Relaxed crystal structures

Li2PO2N (Cmc21), relaxed in HSE06:
{"group": "Cmc2_1", "cell": {"a": 9.025, "b": 5.386, "c": 4.701}, "sites": [["Li", "8b", 0.1661, 0.1584, 0], ["P", "4a", 0, 0.3452, 0.4974], ["O", "8b", 0.1393, 0.194, 0.4158], ["N", "4a", 0, 0.3854, 0.8412]]}

Mg2P2O7 (C2/m), relaxed in HSE06:
{"group": "C2/m", "cell": {"a": 6.466, "b": 8.303, "c": 4.513, "beta": 103.74}, "sites": [["Mg", "4h", 0, 0.3125, 0.5], ["P", "4i", 0.219, 0, 0.9061], ["O", "2a", 0, 0, 0], ["O", "4i", 0.3806, 0, 0.2118], ["O", "8j", 0.2252, 0.1517, 0.7202]]}

AlPO4 (Cmcm), relaxed in HSE06:
{"group": "Cmcm", "cell": {"a": 5.102, "b": 7.586, "c": 6.023}, "sites": [["Al", "4a", 0, 0, 0], ["P", "4c", 0, 0.3458, 0.25], ["O", "8f", 0, 0.2348, 0.0433], ["O", "8g", 0.2491, 0.4668, 0.25]]}

LuPO4 (I41/amd), relaxed in HSE06:
{"group": "I4_1/amd", "origin": 2, "cell": {"a": 6.827, "c": 5.952}, "sites": [["Lu", "4a", 0, 0.75, 0.125], ["P", "4b", 0, 0.25, 0.375], ["O", "16h", 0, 0.0745, 0.2131]]}

InPO4 (I41/amd), relaxed in HSE06:
{"group": "I4_1/amd", "origin": 2, "cell": {"a": 6.707, "c": 5.882}, "sites": [["In", "4a", 0, 0.75, 0.125], ["P", "4b", 0, 0.25, 0.375], ["O", "16h", 0, 0.0728, 0.2084]]}
